Relaxed structures from a DFT study of TiCl4 adsorbed on 4H-SiC(0001), with one H on each top Si atom

They can include metastable forms and reference structures, such as a clean host or a free molecule. Learned potentials proposed many of the starting structures, and made any amorphous part.

A slab (C48Cl4H24Si48Ti), relaxed in r2SCAN+rVV10 with the first 36 atoms held:
125
Lattice="10.6518 0 0 -5.3259 9.2248 0 0 0 32" pbc="T T F"
H 0 0 5
H 5.326 0 5
H 2.663 1.537 5
H 7.989 1.537 5
H 0 3.075 5
H 5.326 3.075 5
H -2.663 4.612 5
H 2.663 4.612 5
H 0 6.15 5
H 5.326 6.15 5
H -2.663 7.687 5
H 2.663 7.687 5
C 0 0 6.098
C 5.326 0 6.098
C 2.663 1.537 6.098
C 7.989 1.537 6.098
C 0 3.075 6.098
C 5.326 3.075 6.098
C -2.663 4.612 6.098
C 2.663 4.612 6.098
C 0 6.15 6.098
C 5.326 6.15 6.098
C -2.663 7.687 6.098
C 2.663 7.687 6.098
Si 3.551 0 6.729
Si 8.877 0 6.729
Si 0.888 1.537 6.729
Si 6.213 1.537 6.729
Si -1.775 3.075 6.729
Si 3.551 3.075 6.729
Si 0.888 4.612 6.729
Si 6.213 4.612 6.729
Si -1.775 6.15 6.729
Si 3.551 6.15 6.729
Si -4.438 7.687 6.729
Si 0.888 7.687 6.729
C 3.551 0 8.617
C 8.877 0 8.617
C 0.888 1.537 8.617
C 6.214 1.537 8.617
C -1.775 3.075 8.617
C 3.551 3.075 8.617
C 0.888 4.612 8.617
C 6.214 4.612 8.617
C -1.775 6.15 8.617
C 3.551 6.15 8.617
C -4.438 7.687 8.617
C 0.888 7.687 8.617
Si 0 0 9.246
Si 5.326 0 9.246
Si 2.663 1.537 9.246
Si 7.989 1.537 9.246
Si 0 3.075 9.246
Si 5.326 3.075 9.246
Si -2.663 4.612 9.246
Si 2.663 4.612 9.246
Si 0 6.15 9.246
Si 5.326 6.15 9.246
Si -2.663 7.687 9.246
Si 2.663 7.687 9.246
C 0 0 11.129
C 5.326 0 11.129
C 2.663 1.537 11.129
C 7.989 1.537 11.129
C 0 3.075 11.129
C 5.326 3.075 11.129
C -2.663 4.612 11.129
C 2.663 4.612 11.129
C 0 6.15 11.129
C 5.326 6.15 11.129
C -2.663 7.687 11.129
C 2.663 7.687 11.129
Si 1.775 0 11.764
Si 7.101 0 11.764
Si -0.887 1.537 11.764
Si 4.439 1.537 11.764
Si 1.776 3.075 11.764
Si 7.101 3.075 11.764
Si -0.888 4.612 11.764
Si 4.439 4.612 11.764
Si -3.551 6.15 11.764
Si 1.776 6.15 11.764
Si -0.887 7.687 11.764
Si 4.439 7.687 11.764
C 1.776 -0.001 13.655
C 7.101 0 13.655
C -0.887 1.537 13.656
C 4.439 1.537 13.655
C 1.776 3.074 13.656
C 7.101 3.074 13.655
C -0.888 4.612 13.656
C 4.439 4.612 13.656
C 1.776 6.15 13.656
C -3.551 6.15 13.656
C -0.887 7.687 13.656
C 4.439 7.688 13.656
Si 0.001 0 14.273
Si 5.327 0 14.273
Si 2.664 1.536 14.271
Si 7.989 1.538 14.273
Si 0 3.075 14.272
Si 5.326 3.075 14.273
Si -2.664 4.612 14.272
Si 2.663 4.612 14.272
Si 0 6.15 14.272
Si 5.326 6.15 14.273
Si -2.663 7.687 14.273
Si 2.664 7.688 14.272
H 0.001 0.001 15.764
H 2.667 1.532 15.761
H 7.99 1.539 15.764
H -0.001 3.074 15.762
H 5.325 3.075 15.764
H 2.665 4.611 15.762
H 7.983 4.612 15.761
H 5.324 6.15 15.764
H 0.001 6.151 15.763
H -2.662 7.685 15.764
H 2.666 7.693 15.761
H 0.001 9.223 15.764
Cl 1.851 2.799 18.419
Cl -1.154 4.681 18.418
Cl 1.98 6.344 18.417
Ti 0.893 4.609 19.145
Cl 0.892 4.608 21.317

A slab (C48Cl4H24Si48Ti), relaxed in r2SCAN+rVV10 with the first 36 atoms held:
125
Lattice="10.6518 0 0 -5.3259 9.2248 0 0 0 32" pbc="T T F"
H 0 0 5
H 5.326 0 5
H 2.663 1.537 5
H 7.989 1.537 5
H 0 3.075 5
H 5.326 3.075 5
H -2.663 4.612 5
H 2.663 4.612 5
H 0 6.15 5
H 5.326 6.15 5
H -2.663 7.687 5
H 2.663 7.687 5
C 0 0 6.098
C 5.326 0 6.098
C 2.663 1.537 6.098
C 7.989 1.537 6.098
C 0 3.075 6.098
C 5.326 3.075 6.098
C -2.663 4.612 6.098
C 2.663 4.612 6.098
C 0 6.15 6.098
C 5.326 6.15 6.098
C -2.663 7.687 6.098
C 2.663 7.687 6.098
Si 3.551 0 6.729
Si 8.877 0 6.729
Si 0.888 1.537 6.729
Si 6.213 1.537 6.729
Si -1.775 3.075 6.729
Si 3.551 3.075 6.729
Si 0.888 4.612 6.729
Si 6.213 4.612 6.729
Si -1.775 6.15 6.729
Si 3.551 6.15 6.729
Si -4.438 7.687 6.729
Si 0.888 7.687 6.729
C 3.551 0 8.617
C 8.877 0 8.617
C 0.888 1.537 8.617
C 6.214 1.537 8.617
C -1.775 3.075 8.617
C 3.551 3.075 8.617
C 0.888 4.612 8.617
C 6.214 4.612 8.617
C -1.775 6.15 8.617
C 3.551 6.15 8.617
C -4.438 7.687 8.617
C 0.888 7.687 8.617
Si 0 0 9.246
Si 5.326 0 9.246
Si 2.663 1.537 9.246
Si 7.989 1.537 9.246
Si 0 3.075 9.246
Si 5.326 3.075 9.246
Si -2.663 4.612 9.245
Si 2.663 4.612 9.246
Si 0 6.15 9.246
Si 5.326 6.15 9.246
Si -2.663 7.687 9.246
Si 2.663 7.687 9.246
C 0 0 11.129
C 5.326 0 11.13
C 2.663 1.538 11.129
C 7.989 1.537 11.129
C 0 3.075 11.129
C 5.326 3.075 11.129
C -2.663 4.612 11.129
C 2.663 4.612 11.129
C 0 6.15 11.129
C 5.326 6.15 11.129
C -2.663 7.687 11.129
C 2.663 7.687 11.129
Si 1.775 0 11.763
Si 7.102 0 11.764
Si -0.887 1.537 11.764
Si 4.438 1.538 11.764
Si 1.775 3.075 11.764
Si 7.102 3.075 11.763
Si -0.887 4.612 11.764
Si 4.438 4.612 11.764
Si -3.551 6.15 11.764
Si 1.776 6.149 11.763
Si -0.888 7.687 11.764
Si 4.439 7.687 11.764
C 1.775 0 13.655
C 7.102 0 13.657
C -0.887 1.538 13.656
C 4.438 1.538 13.657
C 1.775 3.075 13.656
C 7.102 3.076 13.655
C -0.887 4.612 13.656
C 4.438 4.612 13.656
C -3.551 6.15 13.656
C 1.776 6.149 13.655
C -0.888 7.687 13.657
C 4.439 7.687 13.656
Si 0 0 14.273
Si 5.326 0 14.27
Si 2.662 1.537 14.272
Si 7.989 1.539 14.272
Si 0 3.075 14.273
Si 5.327 3.076 14.272
Si -2.663 4.613 14.273
Si 2.663 4.612 14.273
Si 0.001 6.149 14.273
Si 5.326 6.15 14.273
Si -2.664 7.688 14.272
Si 2.663 7.686 14.273
H -0.001 0 15.764
H 5.326 0 15.761
H 2.658 1.534 15.762
H 7.989 1.543 15.762
H 0 3.075 15.764
H 5.331 3.078 15.762
H -2.662 4.613 15.764
H 2.664 4.611 15.764
H 0.005 6.147 15.762
H 5.326 6.15 15.764
H -2.668 7.69 15.762
H 2.663 7.682 15.762
Cl 7.379 0.027 18.416
Cl 4.295 1.798 18.413
Cl -1.023 7.466 18.418
Ti 5.325 0.023 19.128
Cl 5.325 0.027 21.299

A slab (C48Cl4H24Si48Ti), relaxed in r2SCAN+rVV10 with the first 36 atoms held:
125
Lattice="10.6518 0 0 -5.3259 9.2248 0 0 0 32" pbc="T T F"
H 0 0 5
H 5.326 0 5
H 2.663 1.537 5
H 7.989 1.537 5
H 0 3.075 5
H 5.326 3.075 5
H -2.663 4.612 5
H 2.663 4.612 5
H 0 6.15 5
H 5.326 6.15 5
H -2.663 7.687 5
H 2.663 7.687 5
C 0 0 6.098
C 5.326 0 6.098
C 2.663 1.537 6.098
C 7.989 1.537 6.098
C 0 3.075 6.098
C 5.326 3.075 6.098
C -2.663 4.612 6.098
C 2.663 4.612 6.098
C 0 6.15 6.098
C 5.326 6.15 6.098
C -2.663 7.687 6.098
C 2.663 7.687 6.098
Si 3.551 0 6.729
Si 8.877 0 6.729
Si 0.888 1.537 6.729
Si 6.213 1.537 6.729
Si -1.775 3.075 6.729
Si 3.551 3.075 6.729
Si 0.888 4.612 6.729
Si 6.213 4.612 6.729
Si -1.775 6.15 6.729
Si 3.551 6.15 6.729
Si -4.438 7.687 6.729
Si 0.888 7.687 6.729
C 3.551 0 8.617
C 8.877 0 8.617
C 0.888 1.537 8.617
C 6.214 1.537 8.617
C -1.775 3.075 8.617
C 3.551 3.075 8.617
C 0.888 4.612 8.617
C 6.214 4.612 8.617
C -1.775 6.15 8.617
C 3.551 6.15 8.617
C -4.438 7.687 8.617
C 0.888 7.687 8.617
Si 0 0 9.246
Si 5.326 0 9.246
Si 2.663 1.537 9.246
Si 7.989 1.537 9.246
Si 0 3.075 9.246
Si 5.326 3.075 9.246
Si -2.663 4.612 9.246
Si 2.663 4.612 9.246
Si 0 6.15 9.246
Si 5.326 6.15 9.246
Si -2.663 7.687 9.246
Si 2.663 7.687 9.246
C 0 0 11.129
C 5.326 -0.001 11.129
C 2.663 1.537 11.129
C 7.989 1.537 11.129
C 0 3.075 11.129
C 5.326 3.074 11.129
C -2.663 4.612 11.129
C 2.663 4.612 11.129
C 0 6.149 11.129
C 5.326 6.149 11.129
C -2.663 7.687 11.129
C 2.663 7.687 11.129
Si 1.775 0 11.764
Si 7.101 0 11.764
Si -0.888 1.538 11.764
Si 4.438 1.537 11.764
Si 1.775 3.075 11.764
Si 7.101 3.075 11.764
Si -0.888 4.612 11.764
Si 4.438 4.612 11.764
Si -3.551 6.149 11.763
Si 1.776 6.149 11.764
Si -0.888 7.687 11.764
Si 4.438 7.687 11.764
C 1.775 0 13.656
C 7.101 0 13.657
C -0.888 1.538 13.655
C 4.438 1.536 13.655
C 1.775 3.075 13.657
C 7.101 3.075 13.656
C -0.888 4.612 13.656
C 4.438 4.612 13.656
C -3.551 6.149 13.655
C 1.776 6.149 13.655
C -0.888 7.687 13.656
C 4.438 7.687 13.656
Si -0.001 0.001 14.271
Si 5.325 -0.001 14.273
Si 2.663 1.536 14.273
Si 7.989 1.538 14.273
Si -0.001 3.075 14.273
Si 5.325 3.073 14.271
Si -2.663 4.612 14.272
Si 2.663 4.612 14.273
Si 0.001 6.149 14.271
Si 5.326 6.149 14.272
Si -2.663 7.687 14.272
Si 2.663 7.687 14.273
H -0.003 0.005 15.761
H 2.663 1.535 15.764
H 7.989 1.54 15.764
H -0.002 3.075 15.764
H 5.322 3.068 15.76
H -2.662 4.611 15.762
H 2.665 4.613 15.764
H 0.006 6.149 15.761
H 5.325 6.149 15.762
H -2.663 7.688 15.762
H 2.665 7.685 15.764
H -0.002 9.223 15.764
Cl 6.088 4.346 18.422
Cl -1.507 6.149 18.43
Cl 6.057 7.895 18.426
Ti 7.095 6.129 19.151
Cl 7.091 6.127 21.323

A slab (C48Cl4H24Si48Ti), relaxed in r2SCAN+rVV10 with the first 36 atoms held:
125
Lattice="10.6518 0 0 -5.3259 9.2248 0 0 0 32" pbc="T T F"
H 0 0 5
H 5.326 0 5
H 2.663 1.537 5
H 7.989 1.537 5
H 0 3.075 5
H 5.326 3.075 5
H -2.663 4.612 5
H 2.663 4.612 5
H 0 6.15 5
H 5.326 6.15 5
H -2.663 7.687 5
H 2.663 7.687 5
C 0 0 6.098
C 5.326 0 6.098
C 2.663 1.537 6.098
C 7.989 1.537 6.098
C 0 3.075 6.098
C 5.326 3.075 6.098
C -2.663 4.612 6.098
C 2.663 4.612 6.098
C 0 6.15 6.098
C 5.326 6.15 6.098
C -2.663 7.687 6.098
C 2.663 7.687 6.098
Si 3.551 0 6.729
Si 8.877 0 6.729
Si 0.888 1.537 6.729
Si 6.213 1.537 6.729
Si -1.775 3.075 6.729
Si 3.551 3.075 6.729
Si 0.888 4.612 6.729
Si 6.213 4.612 6.729
Si -1.775 6.15 6.729
Si 3.551 6.15 6.729
Si -4.438 7.687 6.729
Si 0.888 7.687 6.729
C 3.551 0 8.617
C 8.877 0 8.617
C 0.888 1.537 8.617
C 6.214 1.537 8.617
C -1.775 3.075 8.617
C 3.551 3.075 8.617
C 0.888 4.612 8.617
C 6.214 4.612 8.617
C -1.775 6.15 8.617
C 3.551 6.15 8.617
C -4.438 7.687 8.617
C 0.888 7.687 8.617
Si 0 0 9.246
Si 5.326 0 9.246
Si 2.663 1.537 9.246
Si 7.989 1.537 9.246
Si 0 3.075 9.246
Si 5.326 3.075 9.246
Si -2.663 4.612 9.245
Si 2.663 4.612 9.246
Si 0 6.15 9.246
Si 5.326 6.15 9.246
Si -2.663 7.687 9.246
Si 2.663 7.687 9.246
C 0 0 11.129
C 5.326 0 11.129
C 2.663 1.537 11.129
C 7.989 1.537 11.129
C 0 3.075 11.129
C 5.326 3.075 11.129
C -2.663 4.612 11.129
C 2.663 4.612 11.129
C 0 6.15 11.129
C 5.326 6.15 11.129
C -2.663 7.687 11.129
C 2.663 7.687 11.129
Si 1.775 0 11.764
Si 7.101 0 11.764
Si -0.887 1.537 11.764
Si 4.438 1.537 11.764
Si 1.776 3.075 11.764
Si 7.101 3.075 11.763
Si -0.887 4.612 11.763
Si 4.439 4.612 11.764
Si -3.55 6.15 11.763
Si 1.776 6.15 11.764
Si -0.887 7.687 11.764
Si 4.438 7.688 11.764
C 1.775 0 13.656
C 7.101 0 13.656
C -0.887 1.538 13.656
C 4.438 1.537 13.656
C 1.776 3.075 13.655
C 7.102 3.075 13.655
C -0.887 4.612 13.655
C 4.439 4.612 13.656
C -3.55 6.15 13.655
C 1.776 6.15 13.655
C -0.887 7.687 13.656
C 4.438 7.688 13.656
Si 0 0 14.273
Si 5.326 -0.001 14.273
Si 2.663 1.538 14.273
Si 7.989 1.537 14.272
Si 0.001 3.075 14.272
Si 5.326 3.074 14.273
Si -2.663 4.612 14.269
Si 2.664 4.612 14.273
Si 0.001 6.149 14.272
Si 5.326 6.151 14.272
Si -2.663 7.688 14.272
Si 2.663 7.687 14.273
H 0 0.001 15.764
H 2.663 1.538 15.764
H 7.985 1.536 15.762
H 0.004 3.078 15.762
H 5.327 3.071 15.762
H -2.662 4.613 15.76
H 2.664 4.612 15.764
H 0.004 6.147 15.762
H 5.327 6.154 15.762
H -2.667 7.689 15.762
H 2.663 7.687 15.764
H 0 9.223 15.764
Cl -1.623 2.844 18.429
Cl 5.963 4.649 18.431
Cl -1.594 6.399 18.427
Ti -2.635 4.631 19.142
Cl -2.63 4.634 21.313
